Relaxed structures from a DFT study of one Au atom on free-standing graphene with a six-atom hole (one ring) whose 6 rim atoms each carry one F

They can include metastable forms and reference structures, such as a clean host or a free molecule. Learned potentials proposed many of the starting structures, and made any amorphous part.

A slab (AuC66F6, net moment 1 μB), relaxed in r2SCAN+rVV10:
73
Lattice="14.7285 0 0 -7.3642 12.7552 0 0 0 14" pbc="T T F"
F 1.483 0.824 5.365
F 13.244 0.824 5.363
F 7.363 11.038 5.775
C 2.541 1.455 5.877
C 12.186 1.455 5.874
C -0.001 5.67 5.931
C -0.001 7.087 5.893
C -1.227 7.793 5.903
C 1.225 7.792 5.903
C -1.224 9.206 5.899
C 1.222 9.206 5.899
C -0.001 9.917 5.874
C -0.001 11.339 5.912
C -1.227 4.965 5.963
C 1.225 4.965 5.963
C -2.461 5.67 6.004
C 2.458 5.67 6.005
C -2.458 7.084 5.977
C 2.456 7.084 5.978
C -2.449 9.915 5.981
C 2.447 9.915 5.981
C -2.441 11.329 5.986
C 2.438 11.329 5.985
C -1.221 12.05 5.969
C 1.218 12.05 5.967
C 3.702 0.716 6.086
C 6.144 0.708 6.1
C 8.583 0.708 6.098
C 11.025 0.716 6.083
C 7.363 1.419 6.141
C 9.806 1.426 6.149
C 2.466 2.833 6.072
C 12.261 2.833 6.07
C -1.227 3.554 6.092
C 1.225 3.554 6.093
C 3.68 4.963 6.141
C 11.046 4.963 6.139
C -3.681 7.791 6.093
C 3.678 7.791 6.093
C -3.671 9.211 6.102
C 3.669 9.211 6.101
C -3.652 12.037 6.15
C 3.649 12.037 6.147
C 4.921 1.426 6.151
C 4.915 2.84 6.178
C 7.363 2.84 6.206
C 9.812 2.839 6.176
C 3.689 3.543 6.161
C 11.037 3.543 6.159
C 6.141 3.551 6.217
C 8.585 3.551 6.216
C 4.903 5.669 6.219
C 9.823 5.669 6.218
C 4.897 7.082 6.234
C 9.829 7.082 6.233
C -0.001 2.941 6.344
C 6.137 4.963 6.26
C 8.589 4.963 6.259
C 7.363 5.673 6.296
C -4.881 9.918 6.344
C 4.878 9.918 6.342
C 7.363 7.087 6.357
C 6.124 7.789 6.363
C 8.602 7.789 6.363
C 6.104 9.193 6.433
C 8.622 9.193 6.433
C 7.363 9.887 6.494
C -4.772 11.306 6.516
C 4.769 11.306 6.514
F -0.001 1.762 6.965
F -5.727 11.977 7.161
F 5.724 11.977 7.159
Au 7.361 10.107 8.637

A slab (AuC66F6, net moment 1 μB), relaxed in r2SCAN+rVV10:
73
Lattice="14.7285 0 0 -7.3642 12.7552 0 0 0 14" pbc="T T F"
F 1.506 0.859 5.297
F 13.225 0.853 5.301
F 7.333 11.029 5.379
C 2.548 1.465 5.869
C 12.187 1.465 5.873
C 0.003 7.089 5.922
C -1.223 7.794 5.915
C 1.229 7.793 5.939
C -1.22 9.207 5.921
C 1.225 9.207 5.947
C 7.356 9.819 5.94
C 0.003 9.917 5.928
C -1.223 4.966 5.985
C 1.229 4.965 5.992
C -2.457 5.67 6.019
C 0.003 5.671 5.956
C 2.463 5.668 6.039
C -2.455 7.083 5.968
C 2.46 7.081 6.003
C -3.681 7.788 6.029
C -3.673 9.209 6
C -2.449 9.916 5.962
C 2.451 9.915 6.024
C -2.444 11.33 5.997
C 0.004 11.339 5.987
C 2.453 11.33 6.044
C -1.218 12.047 6.033
C 3.698 0.715 6.099
C 11.037 0.719 6.115
C 2.471 2.837 6.095
C 12.264 2.839 6.088
C -1.223 3.556 6.103
C 1.229 3.554 6.108
C 3.683 7.783 6.096
C 3.665 9.201 6.118
C 8.591 9.197 6.128
C -4.895 9.914 6.13
C -3.665 12.036 6.119
C 1.228 12.047 6.051
C 6.146 0.703 6.179
C 8.59 0.704 6.187
C 4.92 1.42 6.213
C 7.368 1.412 6.234
C 9.815 1.424 6.219
C 4.917 2.834 6.249
C 9.818 2.837 6.242
C 3.693 3.542 6.215
C 11.041 3.545 6.203
C 3.684 4.962 6.19
C 11.05 4.965 6.166
C 9.825 5.669 6.228
C 4.907 7.079 6.238
C 9.827 7.083 6.18
C 8.593 7.786 6.233
C 6.145 9.194 6.21
C 3.673 12.041 6.172
C 7.368 2.834 6.289
C 0.002 2.936 6.338
C 6.145 3.543 6.292
C 8.59 3.545 6.284
C 6.142 4.956 6.305
C 8.594 4.958 6.289
C 4.909 5.667 6.26
C 7.368 5.661 6.301
C 7.368 7.078 6.277
C 6.142 7.781 6.283
C 4.892 9.907 6.343
C -4.814 11.286 6.362
C 4.812 11.31 6.486
F 0.001 1.739 6.923
F -5.843 11.89 6.955
F 5.856 11.943 7.013
Au 4.569 9.655 8.703

A slab (AuC66F6, net moment 1 μB), relaxed in r2SCAN+rVV10:
73
Lattice="14.7285 0 0 -7.3642 12.7552 0 0 0 14" pbc="T T F"
F 1.516 0.875 4.921
F 13.214 0.877 4.91
F 7.367 11.005 4.913
C 2.548 1.472 5.521
C 12.181 1.472 5.509
C 7.364 9.813 5.512
C 0 5.674 5.637
C 0 7.092 5.6
C -1.226 7.796 5.599
C 1.226 7.796 5.598
C -1.223 9.21 5.601
C 1.222 9.21 5.598
C -2.451 9.919 5.639
C 0 9.919 5.598
C 2.45 9.919 5.632
C 11.034 0.718 5.748
C -1.226 4.969 5.667
C 1.226 4.969 5.669
C -2.46 5.672 5.707
C 2.46 5.672 5.709
C -2.458 7.085 5.655
C 2.457 7.085 5.655
C -3.683 7.789 5.708
C 3.682 7.789 5.705
C -3.674 9.21 5.669
C 3.674 9.209 5.662
C -2.449 11.333 5.671
C 0 11.342 5.655
C 2.448 11.333 5.662
C -1.223 12.05 5.71
C 1.222 12.05 5.704
C 3.695 0.718 5.762
C 2.469 2.841 5.761
C 12.259 2.841 5.752
C -1.227 3.558 5.77
C 1.226 3.557 5.775
C 6.139 9.197 5.75
C 8.59 9.196 5.755
C -4.897 9.915 5.773
C 4.897 9.915 5.764
C -3.671 12.039 5.777
C 3.67 12.039 5.763
C 6.142 0.705 5.858
C 8.587 0.705 5.852
C 4.915 1.423 5.89
C 7.364 1.414 5.913
C 9.813 1.423 5.88
C 4.913 2.837 5.927
C 9.815 2.837 5.92
C 3.69 3.546 5.89
C 11.038 3.546 5.882
C 3.682 4.966 5.858
C 11.047 4.966 5.853
C 4.906 5.671 5.913
C 9.822 5.671 5.911
C 4.904 7.084 5.853
C 7.364 7.082 5.921
C 9.824 7.084 5.855
C 6.139 7.787 5.882
C 8.59 7.787 5.883
C 7.364 2.836 5.972
C -0.001 2.936 5.99
C 6.141 3.546 5.972
C 8.587 3.546 5.968
C 6.138 4.96 5.973
C 8.59 4.96 5.971
C 7.364 5.664 5.969
C -4.823 11.288 5.993
C 4.822 11.288 5.98
F -0.002 1.721 6.548
F 5.874 11.895 6.537
F -5.875 11.893 6.551
Au 7.282 12.744 9.09

A slab (AuC66F6, net moment 1 μB), relaxed in r2SCAN+rVV10:
73
Lattice="14.7285 0 0 -7.3642 12.7552 0 0 0 14" pbc="T T F"
F 7.366 11.008 5.337
F 1.509 0.876 5.374
F 13.211 0.876 5.369
C 7.364 9.813 5.928
C 2.544 1.472 5.968
C 12.178 1.471 5.967
C -0.002 7.092 6.038
C -1.228 7.795 6.032
C 1.224 7.796 6.036
C -1.226 9.208 6.04
C 1.221 9.208 6.049
C -1.228 4.969 6.109
C 1.224 4.969 6.112
C -2.462 5.672 6.142
C -0.002 5.674 6.078
C 2.458 5.672 6.145
C -2.46 7.084 6.085
C 2.456 7.084 6.087
C -3.685 7.789 6.133
C 3.682 7.788 6.128
C -3.677 9.209 6.095
C 3.675 9.207 6.09
C -2.454 9.918 6.075
C -0.004 9.915 6.056
C 2.452 9.915 6.083
C -2.453 11.332 6.111
C -0.012 11.333 6.149
C 2.457 11.325 6.148
C 3.691 0.718 6.205
C 11.034 0.718 6.216
C 2.467 2.841 6.207
C 12.257 2.842 6.203
C -1.228 3.558 6.219
C 1.224 3.558 6.223
C 6.139 9.195 6.166
C 8.588 9.195 6.171
C -4.9 9.914 6.196
C 4.898 9.913 6.191
C -3.676 12.038 6.214
C -1.229 12.049 6.17
C 3.675 12.037 6.224
C 6.138 0.706 6.317
C 4.913 1.423 6.337
C 3.688 3.547 6.33
C 11.037 3.548 6.327
C 3.68 4.967 6.292
C 11.045 4.967 6.289
C 4.905 5.671 6.339
C 9.82 5.671 6.341
C 4.904 7.083 6.272
C 7.363 7.081 6.337
C 9.822 7.084 6.277
C 6.138 7.785 6.296
C 8.588 7.786 6.3
C 1.221 12.04 6.278
C 8.586 0.715 6.364
C 7.36 1.418 6.383
C 9.815 1.426 6.356
C 4.911 2.838 6.37
C 7.361 2.839 6.422
C 9.814 2.839 6.374
C -0.002 2.935 6.445
C 6.139 3.547 6.411
C 8.585 3.547 6.417
C 6.136 4.961 6.402
C 8.588 4.96 6.404
C 7.362 5.664 6.394
C -4.828 11.286 6.428
C 4.83 11.284 6.424
F -0.004 1.729 7.011
F -5.877 11.884 6.992
F 5.882 11.882 6.982
Au 1.211 11.919 8.663

A slab (AuC66F6, net moment 1 μB), relaxed in r2SCAN+rVV10:
73
Lattice="14.7285 0 0 -7.3642 12.7552 0 0 0 14" pbc="T T F"
F 1.502 0.874 5.257
F 13.214 0.856 5.282
F 7.342 11.014 5.275
C 2.543 1.471 5.839
C 12.186 1.463 5.872
C 0.002 7.093 5.919
C -1.225 7.797 5.909
C 1.228 7.797 5.936
C -1.221 9.211 5.912
C 7.358 9.822 5.869
C -2.45 9.92 5.939
C 0.001 9.922 5.929
C -1.225 4.968 5.977
C 1.226 4.97 5.986
C -2.459 5.672 6.007
C 0.001 5.675 5.951
C 2.46 5.672 6.028
C -2.457 7.086 5.955
C 2.458 7.085 5.99
C -3.683 7.791 6.003
C -3.675 9.211 5.967
C 1.227 9.213 5.954
C 2.451 9.919 6.04
C -2.449 11.334 5.972
C 0 11.343 5.979
C -1.223 12.051 6.015
C 3.693 0.718 6.066
C 11.034 0.712 6.122
C 2.467 2.841 6.076
C 12.262 2.837 6.084
C -1.225 3.557 6.094
C 1.226 3.558 6.096
C 11.046 4.965 6.149
C 9.823 7.085 6.146
C 3.683 7.788 6.061
C 3.677 9.206 6.082
C 6.132 9.2 6.125
C 8.587 9.201 6.078
C -4.898 9.917 6.083
C 2.447 11.338 6.077
C -3.671 12.04 6.083
C 1.221 12.052 6.052
C 6.14 0.707 6.158
C 8.585 0.708 6.179
C 4.914 1.423 6.186
C 7.361 1.416 6.216
C 9.809 1.424 6.206
C 4.913 2.837 6.223
C 9.814 2.837 6.222
C 3.69 3.546 6.194
C 11.038 3.545 6.191
C 3.682 4.965 6.169
C 4.907 5.668 6.225
C 9.821 5.671 6.198
C 4.905 7.081 6.188
C 7.363 7.081 6.224
C 6.137 7.783 6.21
C 8.589 7.788 6.189
C 4.898 9.901 6.238
C 3.659 12.047 6.235
C 7.363 2.837 6.263
C 0.001 2.937 6.326
C 6.14 3.546 6.262
C 8.586 3.546 6.257
C 6.138 4.959 6.268
C 8.59 4.96 6.257
C 7.364 5.664 6.26
C -4.822 11.288 6.312
C 4.792 11.271 6.663
F 0.002 1.735 6.901
F -5.863 11.889 6.888
F 5.93 11.927 6.947
Au 4.116 10.88 8.743

A slab (AuC66F6, net moment 1 μB), relaxed in r2SCAN+rVV10:
73
Lattice="14.7285 0 0 -7.3642 12.7552 0 0 0 14" pbc="T T F"
F 5.518 11.69 5.472
F 13.351 0.992 6.423
F 7.534 11.066 6.422
F 1.476 0.853 6.614
C 4.87 11.316 6.618
C 11.023 0.741 6.838
C 12.199 1.518 6.829
C 6.153 9.177 6.839
C 7.413 9.807 6.83
C 4.905 9.872 6.78
C 3.638 12.068 6.781
C 1.237 9.218 7.05
C 3.689 9.2 6.951
C 2.458 9.924 6.974
C 2.447 11.351 6.951
C 8.586 0.715 7.148
C 9.808 1.435 7.08
C 0.007 7.098 7.13
C 2.46 7.084 7.123
C 4.912 7.079 7.149
C -1.22 7.8 7.127
C 1.233 7.799 7.091
C 3.687 7.783 7.078
C 6.146 7.778 7.081
C -1.215 9.214 7.131
C 0.006 9.924 7.092
C 0 11.345 7.123
C 1.219 12.058 7.078
C 2.533 1.464 7.15
C 9.81 2.842 7.219
C 12.252 2.855 7.187
C -1.223 4.976 7.198
C 1.225 4.971 7.223
C -2.457 5.677 7.194
C 0.003 5.68 7.184
C 2.46 5.672 7.211
C -2.451 7.089 7.161
C 7.366 7.075 7.221
C -3.677 7.79 7.195
C -3.667 9.209 7.2
C 8.598 9.184 7.189
C -2.444 9.919 7.186
C -2.447 11.332 7.225
C -1.223 12.051 7.212
C 6.143 0.708 7.324
C 7.363 1.419 7.285
C 7.362 2.838 7.329
C 8.584 3.547 7.306
C -1.231 3.566 7.317
C 11.029 3.556 7.257
C 3.684 4.967 7.324
C 6.138 4.958 7.33
C 8.589 4.959 7.332
C 11.044 4.971 7.279
C 4.91 5.669 7.286
C 7.363 5.661 7.308
C 9.819 5.67 7.308
C 9.826 7.08 7.28
C 8.593 7.774 7.259
C -4.892 9.907 7.319
C 3.691 0.713 7.353
C 4.916 1.422 7.403
C 2.462 2.841 7.352
C 4.912 2.837 7.399
C 3.689 3.548 7.403
C 6.139 3.545 7.366
C 1.221 3.563 7.372
C -3.67 12.032 7.373
C -0.012 2.953 7.603
C -4.814 11.269 7.604
F -0.025 1.77 8.219
F -5.846 11.85 8.22
Au 5.694 11.791 8.528

A slab (AuC66F6, net moment 1 μB), relaxed in r2SCAN+rVV10:
73
Lattice="14.7285 0 0 -7.3642 12.7552 0 0 0 14" pbc="T T F"
F 5.643 11.772 5.022
C 4.754 11.25 5.863
C 4.887 9.905 6.233
C 3.648 12.035 6.245
C 6.141 9.198 6.387
C 11.031 0.697 6.491
F 1.437 0.832 6.454
F 13.387 0.844 6.464
C 3.672 9.208 6.486
C 2.444 9.914 6.509
F 7.376 11.172 6.483
C 2.439 11.328 6.481
C 9.816 1.411 6.632
C 4.909 7.082 6.635
C 3.683 7.793 6.618
C 6.139 7.788 6.566
C 1.219 9.207 6.613
C 7.366 9.848 6.561
C 1.221 12.045 6.627
C 8.585 0.705 6.657
C -2.457 7.086 6.734
C -0.001 7.091 6.726
C 2.457 7.088 6.69
C 7.364 7.085 6.692
C -3.683 7.792 6.748
C -1.227 7.795 6.716
C 1.224 7.794 6.67
C -1.226 9.209 6.717
C -0.003 9.916 6.668
C -0.002 11.337 6.692
C 7.367 1.414 6.785
C 7.37 2.834 6.807
C 9.824 2.826 6.762
C 8.597 3.539 6.786
C 11.05 3.54 6.848
C 6.144 4.959 6.794
C 8.593 4.957 6.791
C 11.048 4.962 6.819
C -2.456 5.67 6.787
C 0 5.676 6.815
C 2.462 5.676 6.791
C 4.914 5.672 6.773
C 7.369 5.664 6.757
C 9.822 5.668 6.789
C 9.82 7.082 6.778
C 8.588 7.79 6.76
C -3.679 9.213 6.804
C 8.58 9.207 6.817
C -2.452 9.917 6.79
C -2.447 11.33 6.842
C -1.222 12.047 6.791
C 6.147 0.706 6.873
C 12.233 1.4 6.878
C 2.53 1.462 6.882
C 4.921 2.839 6.945
C 6.148 3.546 6.851
C -1.224 4.967 6.861
C 1.229 4.976 6.855
C 3.69 4.97 6.871
C 3.698 0.713 7.026
C 4.924 1.423 6.988
C 2.471 2.847 7.029
C 12.268 2.842 6.972
C 3.699 3.553 6.988
C -4.902 9.914 6.986
C -1.228 3.56 7.075
C 1.231 3.574 7.066
C -3.66 12.031 7.051
C -4.792 11.263 7.337
C 0.013 2.98 7.383
F 0.045 1.855 8.096
F -5.757 11.824 8.064
Au 12.04 0.898 8.978

A slab (AuC66F6, net moment 1 μB), relaxed in r2SCAN+rVV10:
73
Lattice="14.7285 0 0 -7.3642 12.7552 0 0 0 14" pbc="T T F"
F 1.617 0.913 5.315
F 13.107 0.936 5.496
C 2.585 1.48 6.037
C 12.199 1.458 6.325
C 2.489 2.848 6.309
C 1.244 3.567 6.345
C 3.693 0.71 6.4
C -1.217 3.562 6.448
C -1.222 4.978 6.447
C 1.235 4.981 6.39
C 0.025 2.926 6.534
C 12.265 2.859 6.508
C 3.7 3.546 6.524
C 0.005 5.681 6.454
C 2.466 5.678 6.504
C 11.03 0.695 6.565
C 4.912 1.418 6.586
C 4.919 2.833 6.589
C 11.039 3.553 6.627
C 3.69 4.965 6.582
C 11.047 4.97 6.642
C -2.457 5.677 6.56
C -2.456 7.088 6.637
C 0.001 7.095 6.551
C 2.459 7.085 6.617
C -1.225 7.798 6.614
C 1.227 7.796 6.607
C -0.001 9.914 6.645
C -2.456 11.329 6.642
C -3.687 12.032 6.58
C -1.226 12.041 6.64
C 6.138 0.702 6.665
C 8.586 0.699 6.7
C 7.363 1.409 6.7
C 9.813 1.413 6.666
C 7.367 2.831 6.698
C 9.819 2.832 6.659
C 6.146 3.54 6.671
C 8.592 3.539 6.698
C 6.144 4.953 6.714
C 8.593 4.954 6.732
C 4.914 5.666 6.69
C 9.82 5.671 6.716
C -1.226 9.209 6.654
C 1.223 9.205 6.662
C -2.459 9.917 6.71
C 2.454 9.909 6.741
C -0.002 11.333 6.658
C 2.451 11.321 6.7
C 1.224 12.038 6.678
C 3.682 12.018 6.67
C 7.368 5.657 6.774
C 4.91 7.077 6.776
C 9.822 7.084 6.78
C -3.679 7.79 6.766
C 3.68 7.781 6.768
C -3.679 9.208 6.831
C -4.849 11.302 6.844
C 7.367 7.071 6.878
C 6.141 7.775 6.918
C 8.59 7.782 6.913
C 3.672 9.195 6.861
C 4.848 11.273 6.886
F 6.01 11.911 6.929
F -5.99 11.975 6.934
F 0.075 1.665 6.96
C -4.898 9.915 7.015
C 4.892 9.893 7.049
C 6.134 9.167 7.196
C 8.595 9.177 7.18
C 7.365 9.727 7.575
F 7.371 10.749 8.427
Au 12.488 1.395 8.685

A slab (AuC66F6), relaxed in r2SCAN+rVV10:
73
Lattice="14.7285 0 0 -7.3642 12.7552 0 0 0 14" pbc="T T F"
F 12.237 1.66 4.931
F 5.868 11.737 5.871
C 12.239 1.542 6.362
C 4.804 11.205 6.558
C 11.06 0.702 6.726
Au 14.156 0.954 6.703
C 3.682 12.032 6.745
C 12.242 2.92 6.917
C 9.856 1.407 6.984
C 9.818 2.836 7.049
C 11.023 3.582 7.04
C 4.914 9.885 6.963
C 2.472 11.319 7.03
C 3.685 9.179 7.127
C 2.47 9.901 7.11
C 8.629 0.694 7.159
C 8.604 3.531 7.216
C -1.293 3.587 7.176
C 1.218 4.904 7.24
C -1.246 4.983 7.231
C 11.035 4.986 7.213
C -2.47 5.691 7.227
C 2.459 7.049 7.232
C 4.916 7.054 7.241
C 1.239 7.773 7.229
C 3.687 7.762 7.219
C 1.242 9.188 7.204
C 6.157 9.184 7.2
C 1.256 12.034 7.165
C 7.406 1.402 7.323
C 7.383 2.819 7.312
C 1.211 3.486 7.32
C 3.685 4.926 7.329
C 6.147 4.938 7.334
C 8.596 4.953 7.298
C 2.454 5.627 7.257
C 4.916 5.642 7.306
C 0 5.655 7.256
C 7.372 5.652 7.339
C 9.812 5.682 7.313
C -2.456 7.101 7.302
C 0.011 7.064 7.259
C -1.215 7.787 7.302
C 6.146 7.767 7.268
C 0.023 9.904 7.281
C 0.031 11.32 7.296
F 1.489 0.616 7.388
C 3.695 3.513 7.439
C 6.157 3.525 7.377
C 7.372 7.072 7.376
C 9.821 7.087 7.425
C -3.679 7.801 7.406
C -1.204 9.195 7.356
C -1.183 12.031 7.443
C 6.192 0.69 7.483
C -0.086 2.824 7.512
C 2.456 2.793 7.453
C 4.932 2.812 7.477
C 8.594 7.787 7.496
C -3.662 9.209 7.55
C 7.358 9.823 7.509
C -2.425 9.903 7.502
C 2.594 1.414 7.576
C 4.97 1.403 7.6
F 7.322 11.158 7.648
C -2.405 11.313 7.58
C 8.592 9.196 7.683
C 3.756 0.686 7.751
C -4.874 9.9 7.845
C -3.602 12.006 7.872
C -4.717 11.231 8.237
F -0.154 2.376 8.872
F -5.613 11.774 9.069

A slab (AuC66F6, net moment 1 μB), relaxed in r2SCAN+rVV10:
73
Lattice="14.7285 0 0 -7.3642 12.7552 0 0 0 14" pbc="T T F"
F 12.684 1.026 5.165
F 1.483 0.847 5.895
F 7.278 11.074 5.908
C -2.47 7.122 6.346
C 2.536 1.466 6.441
C -1.249 5.024 6.403
C -2.481 5.711 6.375
C -0.011 5.695 6.44
C -0.005 7.111 6.408
C -3.695 7.816 6.383
C -1.231 7.819 6.358
C -3.681 9.231 6.387
C -1.224 9.231 6.393
C 7.334 9.836 6.41
C -2.452 9.936 6.405
C 12.359 1.44 6.503
C 12.243 2.917 6.524
C -1.275 3.627 6.544
C 11.03 3.58 6.529
C 1.195 4.958 6.547
C 11.028 5.001 6.471
C 9.804 5.694 6.54
C 9.808 7.106 6.512
C 1.221 7.808 6.476
C 1.222 9.224 6.511
C 8.575 9.215 6.532
C -4.904 9.925 6.528
C 0.002 9.936 6.468
C -2.445 11.347 6.481
C 0.006 11.354 6.539
C -1.216 12.061 6.549
C 3.695 0.72 6.632
C 9.814 2.849 6.635
C 8.583 4.97 6.637
C 2.433 5.661 6.603
C 2.44 7.081 6.556
C 3.668 7.786 6.624
C 8.576 7.801 6.602
C 3.661 9.205 6.64
C 2.448 9.929 6.622
C -3.667 12.045 6.614
C 6.149 0.716 6.689
C 8.608 0.717 6.728
C 4.918 1.427 6.729
C 7.376 1.423 6.729
C 9.854 1.424 6.744
C 2.438 2.833 6.661
C 7.362 2.842 6.74
C 1.168 3.523 6.667
C 8.591 3.548 6.672
C 3.662 4.96 6.73
C 7.357 5.667 6.693
C 4.893 7.079 6.726
C 7.355 7.085 6.677
C 6.128 7.783 6.733
C 6.127 9.196 6.683
C 2.454 11.344 6.701
C 1.235 12.06 6.651
C 11.078 0.722 6.822
C 4.902 2.839 6.764
C -0.09 2.93 6.804
C 3.667 3.541 6.758
C 6.135 3.546 6.761
C 6.129 4.961 6.753
C 4.893 5.665 6.752
C 4.885 9.907 6.787
C -4.815 11.279 6.823
C 3.678 12.058 6.896
C 4.803 11.251 7.097
F -5.837 11.828 7.461
Au -0.639 1.178 7.584
F 5.883 11.779 7.758
F 0.912 1.071 8.835

A slab (AuC66F6, net moment 1 μB), relaxed in r2SCAN+rVV10:
73
Lattice="14.7285 0 0 -7.3642 12.7552 0 0 0 14" pbc="T T F"
F 11.333 1.962 5.52
Au 13.626 0.641 5.86
C 12.057 1.543 6.713
F 1.613 0.83 6.786
F 7.452 10.943 6.784
C 11.028 0.699 7.421
C 2.6 1.449 7.447
C 12.272 2.854 7.423
C 7.409 9.778 7.445
C -1.229 3.532 7.602
C 1.249 4.946 7.637
C -1.209 4.955 7.642
C 0.023 5.654 7.647
C 1.253 7.779 7.649
C 3.704 9.199 7.635
C 2.479 9.907 7.644
C 2.468 11.324 7.639
C 3.69 12.052 7.599
C 3.732 0.698 7.745
C 9.831 1.398 7.651
C 2.494 2.816 7.684
C 9.832 2.826 7.695
C 1.242 3.522 7.667
C 11.068 3.541 7.653
C -2.434 5.66 7.701
C 2.481 5.652 7.705
C -2.429 7.075 7.705
C 0.027 7.072 7.656
C 2.482 7.069 7.678
C -1.198 7.779 7.673
C 3.709 7.78 7.704
C -3.644 9.193 7.722
C -1.194 9.192 7.686
C 1.252 9.195 7.655
C 6.172 9.186 7.681
C 8.624 9.173 7.744
C -2.42 9.9 7.71
C 0.028 9.902 7.672
C 4.934 9.918 7.664
C -2.42 11.314 7.722
C 0.022 11.32 7.703
C 1.245 12.032 7.698
C 8.611 0.688 7.782
C 0.008 2.89 7.792
C 3.706 4.946 7.837
C 11.073 4.952 7.783
C 4.933 7.072 7.836
C -3.652 7.776 7.754
C -4.869 9.898 7.785
C 4.864 11.302 7.789
C -3.642 12.022 7.785
C -1.196 12.029 7.753
C 6.17 0.688 7.872
C 4.947 1.406 7.891
C 7.391 1.398 7.882
C 4.94 2.82 7.911
C 7.391 2.818 7.916
C 3.713 3.526 7.857
C 6.169 3.528 7.944
C 8.622 3.525 7.861
C 6.164 4.944 7.945
C 8.619 4.944 7.916
C 7.393 5.647 7.943
C 4.933 5.655 7.895
C 9.849 5.654 7.883
C 7.391 7.066 7.91
C 9.853 7.066 7.872
C 6.167 7.776 7.855
C 8.62 7.767 7.89
C -4.803 11.276 7.979
F -0.037 1.648 8.288
F 5.918 11.962 8.284
F -5.875 11.894 8.48

A slab (AuC66F6, net moment 1 μB), relaxed in r2SCAN+rVV10:
73
Lattice="14.7285 0 0 -7.3642 12.7552 0 0 0 14" pbc="T T F"
F 1.513 0.882 4.91
F 13.211 0.88 4.919
F 7.36 11.012 4.919
C 2.546 1.479 5.506
C 12.179 1.477 5.516
C 7.361 9.821 5.518
C -0.002 5.681 5.632
C -0.002 7.099 5.597
C -1.228 7.803 5.596
C 1.224 7.803 5.596
C -1.225 9.216 5.598
C 1.221 9.217 5.6
C -2.453 9.926 5.633
C -0.002 9.926 5.597
C 2.449 9.925 5.638
C 3.693 0.725 5.746
C 2.467 2.848 5.746
C -1.228 4.976 5.664
C 1.224 4.976 5.661
C -2.462 5.679 5.705
C 2.458 5.679 5.702
C -2.46 7.092 5.653
C 2.456 7.092 5.653
C -3.685 7.796 5.706
C 3.68 7.796 5.707
C -3.676 9.217 5.665
C 3.672 9.216 5.67
C -2.45 11.34 5.662
C -0.002 11.348 5.653
C 2.446 11.34 5.669
C -1.224 12.057 5.702
C 1.22 12.057 5.706
C 6.14 0.713 5.848
C 11.032 0.725 5.757
C 12.258 2.848 5.754
C -1.228 3.564 5.768
C 1.225 3.564 5.764
C 3.68 4.973 5.848
C 6.136 9.204 5.759
C 8.588 9.204 5.757
C -4.899 9.922 5.77
C 4.895 9.922 5.776
C -3.673 12.046 5.765
C 3.668 12.046 5.775
C 8.585 0.712 5.852
C 4.914 1.43 5.875
C 7.362 1.421 5.907
C 9.811 1.43 5.884
C 4.912 2.844 5.913
C 9.813 2.844 5.92
C 3.689 3.553 5.876
C 11.037 3.553 5.883
C 11.045 4.973 5.852
C 4.904 5.678 5.907
C 9.82 5.678 5.91
C 4.902 7.091 5.854
C 7.362 7.089 5.922
C 9.823 7.091 5.854
C 6.137 7.794 5.886
C 8.588 7.794 5.885
C 7.362 2.843 5.965
C -0.001 2.943 5.985
C 6.14 3.553 5.962
C 8.585 3.553 5.965
C 6.136 4.967 5.966
C 8.588 4.967 5.968
C 7.362 5.671 5.966
C -4.824 11.296 5.985
C 4.82 11.294 5.994
F 0 1.729 6.545
F -5.875 11.904 6.543
F 5.871 11.902 6.552
Au -7.343 12.722 9.09

A slab (AuC66F6, net moment 1 μB), relaxed in r2SCAN+rVV10:
73
Lattice="14.7285 0 0 -7.3642 12.7552 0 0 0 14" pbc="T T F"
Au 7.299 12.725 4.91
F 1.493 0.864 7.444
F 13.236 0.861 7.461
F 7.363 11.033 7.454
C 2.543 1.469 8.006
C 12.187 1.468 8.022
C 0.001 7.093 8.043
C -1.225 7.797 8.042
C 1.226 7.797 8.04
C -1.222 9.21 8.044
C 1.223 9.21 8.044
C 7.364 9.82 8.014
C 0 9.92 8.042
C -1.225 4.969 8.127
C 1.226 4.97 8.121
C 0.001 5.675 8.088
C -2.457 7.085 8.101
C 2.458 7.085 8.097
C -3.674 9.211 8.124
C 3.674 9.21 8.125
C -2.45 9.919 8.087
C 2.451 9.919 8.09
C -2.448 11.333 8.122
C 0.001 11.342 8.101
C 2.449 11.333 8.129
C 3.694 0.718 8.227
C 11.035 0.717 8.242
C 2.468 2.842 8.227
C 12.262 2.841 8.241
C 1.227 3.56 8.246
C -2.459 5.672 8.159
C 2.461 5.673 8.151
C -3.682 7.79 8.157
C 3.683 7.79 8.154
C 6.138 9.198 8.235
C 8.591 9.199 8.233
C -4.895 9.916 8.249
C -3.669 12.039 8.245
C -1.222 12.051 8.155
C 1.223 12.051 8.159
C 6.142 0.706 8.301
C 8.587 0.706 8.307
C 4.916 1.424 8.336
C 9.813 1.423 8.348
C 3.691 3.547 8.335
C 11.039 3.547 8.347
C -1.225 3.559 8.254
C 3.683 4.967 8.297
C 11.047 4.967 8.307
C 4.905 7.084 8.3
C 9.825 7.085 8.304
C 6.139 7.787 8.34
C 8.59 7.788 8.341
C 4.896 9.915 8.253
C 3.67 12.038 8.257
C 7.365 1.415 8.356
C 4.914 2.838 8.367
C 7.365 2.837 8.413
C 9.816 2.837 8.379
C 6.142 3.547 8.408
C 8.587 3.547 8.413
C 6.139 4.96 8.409
C 8.591 4.96 8.414
C 4.907 5.671 8.351
C 7.365 5.664 8.41
C 9.822 5.672 8.358
C 7.365 7.082 8.372
C 0.002 2.942 8.488
C -4.817 11.287 8.484
C 4.818 11.284 8.494
F 0.005 1.748 9.083
F -5.85 11.885 9.078
F 5.852 11.88 9.09
